Relaxed structures from a DFT study of interstitial O near the interface of SiO2 on Si3N4

They can include metastable forms and reference structures, such as a clean host or a free molecule. Learned potentials proposed many of the starting structures, and made any amorphous part.

A periodic cell (H11N81O76Si97), relaxed in r2SCAN:
265
Lattice="11.3 0 0 0 11.3 0 0.0291 0.0511 25.4063" pbc="T T T"
O 6.327 10.17 0.115
Si 6.892 8.648 0.237
O 9.024 5.918 0.345
N 1.839 6.504 0.327
Si 3.24 9.761 0.274
O 10.527 10.613 0.324
N 10.751 7.886 0.398
Si 9.672 2.271 0.675
O 4.999 5.966 0.799
N 4.21 8.406 0.812
N 1.695 9.303 0.827
O 11.116 2.969 0.96
N 3.792 11.185 1.05
Si 1.184 2.035 1.069
Si 6.135 4.845 1.071
N 8.332 3.119 1.242
Si 5.529 10.952 1.247
Si 3.492 3.867 1.335
Si 10.042 6.638 1.375
N 6.285 1.083 1.573
O 2.585 2.566 1.664
N 5.107 3.561 1.715
N 9.293 0.895 1.825
N 6.648 8.003 1.83
Si 1.567 6.163 1.945
Si 10.65 11.152 1.886
Si 7.8 1.623 2.038
N 11.249 5.532 1.958
N 0.722 0.894 2.232
N 2.739 4.994 2.365
N 7.147 5.314 2.398
Si 5.059 8.464 2.383
Si 1.34 9.216 2.521
Si 5.543 2.201 2.686
Si 8.078 3.925 2.75
N 11.021 9.784 2.838
N 5.228 10.117 2.773
Si 3.772 11.076 2.847
Si 7.429 6.952 2.94
N 9.188 7.155 2.85
H 10.311 9.061 2.913
N 1.526 7.58 3.038
N 7.106 2.58 3.366
Si 11.038 4.623 3.401
H 3.597 7.052 3.54
N 2.429 10.189 3.479
N 4.306 1.335 3.588
N 9.548 3.867 3.662
N 4.447 7.559 3.724
N 0.928 3.428 3.759
Si 0.774 1.676 3.869
Si 2.4 4.304 3.898
H 9.795 1.913 4.087
N 10.511 1.306 4.456
Si 9.714 6.763 4.477
N 11.217 6.032 4.58
N 6.865 7.386 4.571
Si 1.371 7 4.696
N 2.459 5.755 4.769
N 2.029 1.038 4.972
N 8.505 5.595 5.022
Si 3.554 1.873 5.101
H 7.485 2.565 5.056
N 3.384 3.55 5.069
Si 1.87 10.55 5.086
Si 5.29 7.24 5.192
H 5.619 10.885 5.325
Si 9.116 4.088 5.375
N 0.293 10.394 5.639
Si 10.312 0.304 5.767
N 8.095 2.844 5.84
N 9.326 7.783 5.811
Si 7.85 6.84 5.895
Si 3.342 5.058 6.001
N 4.925 5.682 6.044
N 1.773 7.926 6.175
N 2.54 9.279 6.246
N 8.964 10.658 6.218
H 10.946 5.023 6.339
Si 5.447 0.242 6.63
N 4.412 1.599 6.564
N 10.25 4.329 6.588
N 5.317 8.284 6.597
Si 9.368 9.087 6.85
N 10.805 0.827 7.293
Si 3.95 9.024 7.284
N 6.883 0.855 7.387
Si 7.51 2.517 7.383
N 2.301 5.343 7.393
N 7.132 6.482 7.407
Si 0.442 10.621 7.365
Si 5.857 5.246 7.452
N 6.102 3.51 7.707
Si 8.028 10.89 7.673
Si 1.922 7.014 7.755
N 7.833 9.141 7.771
N 4.772 10.479 7.808
Si 6.52 8.075 7.916
N 10.757 9.309 7.933
Si 4.682 2.502 8.072
N 1.691 0.211 8.229
N 0.621 3.171 8.243
Si 10.281 3.811 8.18
Si 0.518 1.503 8.442
N 8.922 2.744 8.405
N 3.302 7.829 8.401
Si 1.97 4.143 8.584
N 3.291 3.159 8.823
N 4.944 5.525 8.854
N 0.637 7.011 8.959
N 8.702 11.304 9.164
Si 0.063 8.592 9.337
Si 5.014 11.148 9.393
N 4.829 1.522 9.528
N 10.233 4.885 9.519
Si 4.373 6.989 9.49
N 5.755 8.043 9.527
Si 9.283 1.559 9.587
H 5.264 4.925 9.605
Si 2.245 10.972 9.75
N 1.375 9.551 9.936
N 10.946 1.316 9.961
H 9.333 4.98 9.967
N 1.699 4.834 10.147
O 3.731 10.499 10.117
Si 0.253 5.757 10.179
N 6.334 10.568 10.289
Si 3.433 2.278 10.355
Si 7.842 11.288 10.634
N 2.118 1.174 10.757
N 10.67 8.578 10.921
Si 5.929 9.023 10.932
N 8.277 1.694 10.964
N 3.865 6.461 11.058
H 8.656 6.798 11.22
Si 2.915 5.001 11.33
Si 0.449 0.949 11.419
Si 0.934 9.165 11.527
N 3.674 3.456 11.652
N 11.129 6.18 11.844
Si 9.848 7.392 11.839
O 7.151 8.724 11.971
N 4.571 9.003 12.044
N 8.6 10.854 12.171
N 0.772 10.682 12.277
Si 3.704 7.574 12.368
N 1.948 7.992 12.385
Si 8.933 1.252 12.473
N 10.635 1.669 12.618
O 2.217 5.39 12.763
Si 1.107 6.564 12.935
O 5.559 4.707 12.982
Si 7.437 9.97 13.021
N 6.033 11.035 13.058
Si 4.458 3.511 13.24
Si 4.584 10.163 13.343
N 9.56 8.054 13.393
O 3.181 10.984 13.465
O 5.28 2.188 13.601
H 10.214 8.796 13.624
O 7.922 1.683 13.691
Si 1.599 10.724 13.768
N 4.528 6.97 13.853
Si 6.41 1.131 13.98
Si 5.914 5.925 13.991
O 7.336 6.765 13.972
Si 0.026 1.913 14.143
O 1.09 3.121 14.202
O 0.81 6.83 14.524
O 0.887 0.607 14.576
O 3.518 3.734 14.591
Si 8.334 7.931 14.575
O 1.342 9.415 14.664
N 7.562 9.474 14.673
N 4.823 9.52 14.948
O 10.184 2.166 15.232
Si 4.447 7.903 15.307
Si 2.173 3.296 15.414
O 6.139 5.124 15.395
O 6.319 0.53 15.5
Si 1.439 8.016 15.461
Si 6.257 10.187 15.661
O 2.962 7.7 15.89
O 9.022 7.766 16.028
O 2.363 1.876 16.235
O 5.556 7.379 16.397
O 1.475 4.369 16.466
Si 10.198 1.97 16.828
O 10.425 5.767 16.847
Si 6.269 5.956 16.774
O 0.715 8.225 16.884
O 8.707 1.518 17.182
O 0.046 0.933 17.267
Si 9.24 6.775 17.283
O 6.162 9.954 17.276
Si 1.655 0.879 17.361
Si 0.159 4.658 17.415
O 7.761 6.088 17.405
O 1.936 10.553 17.452
O 10.553 3.339 17.578
O 5.4 5.128 17.814
Si 1.181 9.236 18.083
O 4.662 2.763 18.376
Si 7.939 1.783 18.567
O 7.25 3.251 18.59
Si 5.814 10.759 18.646
O 2.234 1.545 18.726
O 9.642 7.494 18.696
O 11.076 9.704 18.749
O 4.346 0.131 18.772
O 6.794 0.708 18.761
Si 5.767 3.887 18.764
O 0.56 5.114 18.9
Si 3.798 1.618 19.133
O 2.078 8.377 19.161
Si 9.965 8.843 19.558
O 9.033 1.507 19.716
O 8.552 9.591 19.778
O 6.019 9.833 19.967
O 5.721 4.574 20.221
O 3.838 6.55 20.198
Si 0.728 4.977 20.498
Si 2.506 7.465 20.454
O 3.899 2.101 20.672
O 1.826 3.806 20.713
O 1.318 6.441 20.93
Si 7.369 9.847 20.87
Si 4.828 5.604 21.094
O 10.601 8.744 21.062
Si 8.968 0.993 21.248
O 10.645 4.553 21.292
Si 3.118 3.242 21.508
O 7.67 11.326 21.516
O 10.252 0.075 21.59
O 2.896 8.468 21.679
O 8.959 2.407 22.044
O 3.959 4.551 21.981
O 5.79 6.533 21.98
O 7.284 8.709 22.018
Si 10.852 9.972 22.124
O 1.135 10.276 22.342
Si 10.042 3.551 22.459
O 2.657 2.457 22.818
Si 6.816 7.401 22.873
Si 2.21 9.216 22.926
O 11.289 2.684 22.993
O 8.102 6.486 23.261
O 10.148 9.495 23.493
Si 1.406 2.941 23.685
O 9.337 4.324 23.7
O 1.458 4.625 23.749
O 1.299 8.15 23.752
O 3.701 6.565 23.988
O 3.25 9.833 24.025
Si 8.34 5.372 24.426
N 6.13 7.799 24.394
Si 2.561 5.52 24.559
H 9.61 1.818 24.716
O 1.5 1.88 24.911
O 6.917 4.797 25.005
Si 4.712 7.199 25.131
Si 9.983 9.295 25.081
O 3.37 4.266 25.19
Si 1.102 8.009 25.345
O 8.467 8.902 25.356

A periodic cell (H11N81O76Si97, charge -1, net moment 1 μB), relaxed in r2SCAN:
265
Lattice="11.3 0 0 0 11.3 0 0.0291 0.0511 25.4063" pbc="T T T"
O 6.322 10.164 0.104
Si 6.881 8.642 0.239
O 9.008 5.918 0.331
N 1.84 6.509 0.34
Si 3.226 9.754 0.293
O 10.517 10.604 0.319
N 10.737 7.876 0.388
Si 9.66 2.258 0.67
O 4.994 5.955 0.786
N 4.205 8.402 0.818
O 11.104 2.961 0.937
N 1.684 9.291 0.852
N 3.789 11.184 1.041
Si 1.173 2.026 1.061
Si 6.125 4.832 1.062
N 8.32 3.111 1.23
Si 5.521 10.951 1.234
Si 3.48 3.861 1.331
Si 10.033 6.626 1.367
N 6.277 1.084 1.548
O 2.582 2.551 1.642
N 5.097 3.551 1.701
N 9.281 0.885 1.814
N 6.64 7.992 1.826
N 11.239 5.514 1.919
Si 10.643 11.143 1.887
Si 7.789 1.615 2.028
Si 1.557 6.165 1.964
N 0.705 0.891 2.218
N 2.728 4.984 2.355
N 7.138 5.301 2.385
Si 5.058 8.467 2.393
Si 1.329 9.206 2.561
Si 5.535 2.192 2.677
Si 8.066 3.911 2.746
N 9.176 7.141 2.837
N 11.004 9.78 2.841
N 5.237 10.121 2.759
Si 3.773 11.072 2.846
Si 7.42 6.937 2.936
H 10.292 9.062 2.937
N 1.488 7.56 3.077
N 7.095 2.568 3.358
Si 11.019 4.593 3.357
N 2.423 10.207 3.46
N 4.318 1.325 3.585
N 9.533 3.837 3.646
H 3.488 7.259 3.608
N 0.927 3.423 3.722
N 4.438 7.576 3.734
Si 0.772 1.686 3.855
Si 2.403 4.296 3.894
H 9.782 1.882 4.101
N 10.519 1.295 4.458
N 11.166 5.941 4.523
Si 9.698 6.731 4.463
N 6.856 7.376 4.558
N 2.448 5.735 4.766
Si 1.285 6.92 4.755
N 2.03 1.098 4.929
N 8.478 5.576 5.003
Si 3.568 1.876 5.101
H 7.492 2.558 5.07
N 3.411 3.551 5.053
Si 1.955 10.626 5.098
Si 5.282 7.251 5.199
H 5.691 10.898 5.34
Si 9.126 4.085 5.367
N 0.365 10.414 5.646
Si 10.36 0.284 5.772
N 8.108 2.846 5.842
N 9.33 7.758 5.804
Si 7.843 6.83 5.887
Si 3.34 5.053 6.001
N 4.921 5.69 6.044
N 1.404 7.713 6.234
N 2.866 9.769 6.23
N 9.008 10.633 6.218
H 10.941 5.033 6.349
Si 5.491 0.242 6.644
N 4.427 1.586 6.574
N 10.242 4.344 6.599
N 5.348 8.291 6.601
Si 9.406 9.062 6.857
N 10.821 0.812 7.307
Si 3.994 9.098 7.264
N 6.935 0.868 7.386
Si 7.53 2.523 7.388
N 2.343 5.305 7.42
Si 5.856 5.253 7.448
N 7.14 6.479 7.407
Si 0.494 10.607 7.363
N 6.114 3.515 7.711
Si 1.884 6.994 7.705
Si 8.066 10.883 7.668
N 7.87 9.13 7.783
Si 6.535 8.085 7.912
N 4.936 10.468 7.864
N 10.783 9.313 7.955
Si 4.702 2.495 8.082
N 0.629 3.164 8.249
Si 10.295 3.812 8.188
N 1.702 0.221 8.268
N 3.291 7.848 8.331
N 8.938 2.746 8.419
Si 0.524 1.495 8.452
Si 1.989 4.122 8.595
N 3.303 3.129 8.844
N 4.941 5.539 8.849
N 0.666 6.997 9.007
N 8.722 11.301 9.175
Si 0.098 8.581 9.347
Si 4.348 7.016 9.445
Si 5.074 11.158 9.422
N 10.25 4.872 9.537
N 5.753 8.049 9.528
N 4.874 1.53 9.555
Si 9.3 1.559 9.597
H 5.289 4.973 9.615
Si 2.275 10.969 9.766
N 10.963 1.322 9.983
H 9.34 5.003 9.955
N 1.407 9.547 9.963
O 3.769 10.506 10.112
N 1.706 4.799 10.168
Si 0.273 5.746 10.191
N 6.366 10.566 10.349
Si 3.461 2.268 10.372
Si 7.878 11.274 10.648
N 2.15 1.162 10.796
N 10.691 8.578 10.937
Si 5.939 9.012 10.939
N 8.301 1.681 10.984
N 3.856 6.477 11.036
H 8.678 6.796 11.235
Si 2.931 5.002 11.327
Si 0.474 0.947 11.429
Si 0.948 9.165 11.543
N 3.698 3.458 11.666
Si 9.874 7.388 11.848
N 11.146 6.17 11.864
O 7.151 8.704 11.998
N 4.576 9.006 12.054
N 8.622 10.84 12.195
N 0.777 10.678 12.302
Si 3.71 7.574 12.359
N 1.96 7.995 12.414
Si 8.954 1.239 12.489
N 10.653 1.662 12.637
O 2.246 5.394 12.771
Si 1.126 6.559 12.946
O 5.589 4.705 12.984
Si 7.444 9.962 13.028
N 6.043 11.031 13.085
Si 4.482 3.512 13.242
N 9.581 8.054 13.405
Si 4.591 10.16 13.351
O 3.19 10.985 13.493
O 5.307 2.194 13.621
H 10.213 8.822 13.613
O 7.946 1.668 13.715
Si 1.606 10.72 13.786
N 4.55 6.965 13.851
Si 6.429 1.126 13.997
Si 5.936 5.924 13.991
O 7.363 6.755 13.991
Si 0.049 1.911 14.153
O 1.128 3.106 14.197
O 0.826 6.817 14.539
O 0.891 0.598 14.606
O 3.547 3.736 14.605
Si 8.354 7.932 14.582
O 1.355 9.413 14.691
N 7.574 9.469 14.685
N 4.831 9.514 14.958
O 10.22 2.204 15.249
Si 4.462 7.895 15.304
Si 2.199 3.292 15.413
O 6.153 5.117 15.397
O 6.331 0.527 15.521
Si 1.456 8.005 15.468
Si 6.266 10.181 15.664
O 2.979 7.686 15.894
O 9.037 7.767 16.041
O 2.384 1.874 16.245
O 5.57 7.373 16.4
O 1.486 4.359 16.466
Si 10.216 1.983 16.839
O 10.434 5.757 16.848
Si 6.282 5.95 16.773
O 0.735 8.21 16.896
O 8.72 1.535 17.177
O 0.056 0.936 17.277
Si 9.251 6.768 17.286
O 6.168 9.944 17.282
Si 1.665 0.877 17.363
Si 0.176 4.658 17.42
O 7.773 6.079 17.407
O 1.941 10.551 17.461
O 10.574 3.339 17.614
O 5.412 5.124 17.814
Si 1.185 9.232 18.088
O 4.67 2.762 18.382
Si 7.949 1.781 18.563
O 7.258 3.248 18.603
Si 5.821 10.756 18.644
O 6.805 0.704 18.749
O 2.241 1.542 18.731
O 9.652 7.481 18.703
O 11.074 9.698 18.744
O 4.356 0.133 18.775
Si 5.774 3.887 18.769
O 0.584 5.133 18.897
Si 3.805 1.618 19.138
O 2.079 8.384 19.176
Si 9.969 8.835 19.56
O 9.044 1.492 19.707
O 8.554 9.579 19.778
O 6.024 9.835 19.969
O 5.724 4.579 20.224
O 3.832 6.549 20.197
Si 0.732 4.981 20.498
Si 2.506 7.467 20.467
O 3.902 2.102 20.677
O 1.83 3.808 20.706
O 1.317 6.442 20.941
Si 7.373 9.842 20.873
Si 4.825 5.607 21.095
O 10.606 8.74 21.061
Si 8.977 0.988 21.243
O 10.644 4.553 21.276
Si 3.117 3.244 21.51
O 7.676 11.324 21.51
O 10.258 0.069 21.585
O 2.897 8.464 21.694
O 8.962 2.407 22.027
O 3.961 4.551 21.979
O 5.783 6.544 21.971
O 7.281 8.709 22.021
Si 10.854 9.966 22.13
O 1.135 10.269 22.343
Si 10.041 3.554 22.451
O 2.651 2.462 22.817
Si 6.807 7.402 22.879
Si 2.205 9.209 22.944
O 11.29 2.69 22.977
O 8.091 6.479 23.249
O 10.136 9.493 23.489
Si 1.401 2.947 23.688
O 9.327 4.325 23.682
O 1.448 4.631 23.747
O 1.287 8.149 23.763
O 3.688 6.566 23.987
O 3.239 9.829 24.039
Si 8.327 5.366 24.42
N 6.117 7.796 24.392
Si 2.548 5.525 24.572
H 9.595 1.809 24.707
O 1.488 1.874 24.898
O 6.905 4.786 24.988
Si 4.699 7.197 25.136
Si 9.973 9.287 25.082
O 3.357 4.261 25.182
O 8.454 8.892 25.338
Si 1.094 8.009 25.363

A periodic cell (H11N81O76Si97, charge +1, net moment 1 μB), relaxed in r2SCAN:
265
Lattice="11.3 0 0 0 11.3 0 0.0291 0.0511 25.4063" pbc="T T T"
O 6.272 10.123 0.112
Si 6.839 8.604 0.211
N 1.757 6.449 0.308
Si 3.18 9.71 0.276
O 10.458 10.583 0.295
O 8.95 5.874 0.357
N 10.686 7.847 0.402
Si 9.597 2.221 0.668
O 4.961 5.903 0.765
N 4.149 8.341 0.788
N 1.634 9.25 0.834
O 11.034 2.94 0.923
Si 6.076 4.762 1.039
Si 1.103 2.008 1.051
N 3.742 11.128 1.059
N 8.257 3.054 1.254
Si 3.434 3.807 1.301
Si 5.471 10.888 1.25
Si 9.975 6.596 1.371
N 6.222 1.015 1.598
O 2.503 2.528 1.679
N 5.043 3.484 1.7
N 6.587 7.945 1.806
N 9.229 0.847 1.857
Si 1.499 6.123 1.929
Si 10.581 11.101 1.855
N 11.173 5.506 1.983
Si 7.729 1.559 2.055
N 0.602 0.89 2.23
N 2.687 4.955 2.31
Si 4.984 8.393 2.344
N 7.067 5.236 2.392
Si 1.266 9.17 2.528
Si 5.473 2.133 2.704
Si 7.995 3.853 2.749
N 10.943 9.746 2.815
N 5.17 10.031 2.774
Si 3.722 10.999 2.848
Si 7.343 6.874 2.884
N 9.094 7.055 2.877
H 10.228 9.035 2.917
N 1.454 7.529 3.048
N 7.037 2.521 3.39
Si 10.938 4.635 3.434
H 3.559 6.887 3.419
N 2.345 10.168 3.453
N 4.259 1.241 3.616
N 0.827 3.441 3.733
N 9.436 3.871 3.707
N 4.351 7.462 3.659
Si 0.651 1.712 3.829
Si 2.344 4.237 3.817
H 9.621 1.503 4.124
Si 9.626 6.761 4.513
N 6.751 7.177 4.539
N 10.48 1.341 4.626
N 11.123 6.029 4.639
N 2.382 5.652 4.716
Si 1.329 6.921 4.704
N 1.892 1.111 4.883
N 3.383 3.499 4.959
Si 1.856 10.675 5.034
Si 3.458 1.839 5.077
Si 5.153 7.133 5.138
H 7.356 2.449 5.163
N 8.522 5.534 5.272
Si 9.032 3.921 5.417
N 0.305 10.197 5.58
N 9.081 7.882 5.69
Si 10.454 0.257 5.893
N 7.995 2.697 5.933
Si 3.251 4.941 5.948
Si 7.715 6.834 5.913
N 4.805 5.626 6.051
H 5.597 10.747 6.051
N 1.852 7.677 6.201
N 3.052 10.17 6.173
H 10.912 4.887 6.304
N 8.974 10.818 6.364
N 5.008 8.268 6.491
N 10.22 4.205 6.608
N 4.116 1.516 6.661
Si 3.302 8.538 6.799
Si 9.092 9.114 6.813
Si 4.375 11.104 6.768
N 2.205 5.119 7.337
Si 0.347 10.141 7.298
N 11.293 0.535 7.394
N 6.94 6.582 7.39
Si 7.408 2.473 7.521
Si 5.75 5.256 7.463
N 7.535 9.255 7.637
N 6.021 3.518 7.663
Si 1.844 6.75 7.721
Si 6.239 8.166 7.839
Si 7.952 10.95 7.783
N 6.728 0.869 7.893
N 10.426 9.053 7.857
Si 4.614 2.514 8.073
N 0.558 3.088 8.31
Si 10.252 3.749 8.253
N 3.213 7.605 8.311
N 8.922 2.659 8.433
N 1.456 9.608 8.416
N 4.312 10.645 8.449
Si 1.925 4.058 8.643
Si 0.598 1.419 8.675
N 3.309 3.215 8.894
N 4.932 5.527 8.91
N 0.58 6.893 8.888
Si 0.181 8.541 9.083
Si 5.593 0.292 9.182
Si 2.703 10.512 9.167
N 8.804 11.217 9.239
N 2.017 0.775 9.406
Si 4.314 6.99 9.492
N 5.615 8.142 9.49
N 10.202 4.834 9.579
H 5.258 4.918 9.649
Si 9.289 1.525 9.665
N 4.944 1.735 9.668
H 9.299 4.978 10.011
N 10.92 1.318 10.078
N 1.686 4.83 10.18
Si 0.233 5.746 10.193
N 6.401 10.654 10.31
Si 3.542 2.425 10.439
O 2.708 9.728 10.564
N 2.15 1.441 10.745
H 9.039 7.476 10.74
N 11.254 8.86 10.743
Si 7.956 11.246 10.727
Si 5.915 9.112 10.889
N 8.295 1.673 11.027
N 3.856 6.499 11.081
Si 2.902 5.049 11.387
Si 0.517 0.988 11.493
Si 1.446 9.332 11.516
Si 10.154 7.811 11.642
N 3.733 3.558 11.744
N 11.187 6.403 11.773
O 7.187 8.797 11.884
N 4.646 9.073 12.068
N 8.697 10.86 12.25
N 0.931 10.771 12.288
Si 3.836 7.605 12.408
Si 8.998 1.276 12.538
N 2.116 8.061 12.499
N 10.691 1.713 12.677
O 2.168 5.438 12.793
Si 1.145 6.685 12.947
O 5.72 4.725 12.978
Si 7.476 9.974 13.024
N 6.107 11.076 13.078
N 9.707 8.323 13.223
Si 4.576 3.584 13.298
Si 4.654 10.214 13.383
H 10.231 9.152 13.494
O 3.27 11.067 13.53
O 5.361 2.231 13.653
O 7.999 1.709 13.753
O 7.555 6.785 13.806
N 4.704 6.989 13.832
Si 1.682 10.808 13.829
Si 6.12 5.972 13.935
Si 6.483 1.156 14.027
Si 0.099 1.989 14.191
O 1.229 3.135 14.194
Si 8.518 7.966 14.445
O 0.782 6.93 14.517
O 0.902 0.648 14.627
O 3.63 3.821 14.641
N 7.628 9.44 14.654
O 1.419 9.495 14.707
N 4.891 9.528 14.962
O 10.284 2.321 15.283
O 6.366 5.21 15.349
Si 4.528 7.899 15.296
Si 2.282 3.322 15.436
O 6.404 0.512 15.527
Si 1.49 8.07 15.458
Si 6.338 10.164 15.674
O 3.017 7.672 15.794
O 9.233 7.717 15.867
O 2.47 1.883 16.227
O 5.607 7.387 16.41
O 1.549 4.357 16.497
O 10.519 5.75 16.834
Si 6.389 5.995 16.757
Si 10.277 2.022 16.868
O 0.801 8.255 16.899
O 0.125 0.964 17.249
O 8.785 1.544 17.181
Si 9.366 6.813 17.207
O 6.239 9.927 17.282
Si 1.732 0.901 17.355
O 7.866 6.197 17.382
Si 0.24 4.663 17.453
O 2.007 10.575 17.465
O 10.636 3.351 17.685
O 5.531 5.1 17.746
Si 1.232 9.273 18.103
O 4.729 2.764 18.369
Si 8.002 1.771 18.566
O 7.322 3.241 18.622
O 9.746 7.561 18.605
Si 5.866 10.751 18.637
O 6.856 0.694 18.733
O 2.296 1.573 18.719
Si 5.838 3.885 18.746
O 11.126 9.768 18.749
O 4.404 0.138 18.754
O 0.631 5.166 18.924
Si 3.86 1.624 19.127
O 2.089 8.391 19.193
Si 10.013 8.877 19.527
O 9.087 1.463 19.715
O 8.579 9.574 19.775
O 6.046 9.821 19.958
O 5.736 4.591 20.189
O 3.826 6.533 20.187
Si 0.747 4.978 20.524
Si 2.508 7.457 20.471
O 3.936 2.096 20.671
O 1.828 3.788 20.729
Si 7.39 9.826 20.866
O 1.33 6.436 20.984
O 10.633 8.743 21.036
Si 4.822 5.587 21.072
Si 8.973 0.977 21.251
O 10.652 4.543 21.297
Si 3.128 3.217 21.506
O 7.677 11.306 21.513
O 10.25 0.064 21.629
O 2.905 8.452 21.702
O 8.934 2.404 22.026
O 3.975 4.525 21.97
O 5.77 6.524 21.964
O 7.291 8.687 22.018
Si 10.847 9.95 22.124
Si 10.03 3.533 22.446
O 1.122 10.261 22.365
O 2.65 2.425 22.811
Si 6.798 7.378 22.854
Si 2.188 9.189 22.933
O 11.258 2.635 22.978
O 8.07 6.449 23.262
O 10.117 9.435 23.474
Si 1.38 2.895 23.658
O 9.326 4.293 23.705
O 1.411 4.581 23.723
O 1.261 8.122 23.75
O 3.644 6.519 23.975
O 3.215 9.805 24.04
Si 8.301 5.324 24.413
N 6.086 7.757 24.373
Si 2.503 5.475 24.539
H 9.511 1.743 24.72
O 1.462 1.851 24.904
O 6.883 4.725 24.988
Si 4.669 7.143 25.1
Si 9.929 9.253 25.056
O 3.316 4.211 25.161
Si 1.041 7.967 25.335
O 8.414 8.866 25.343
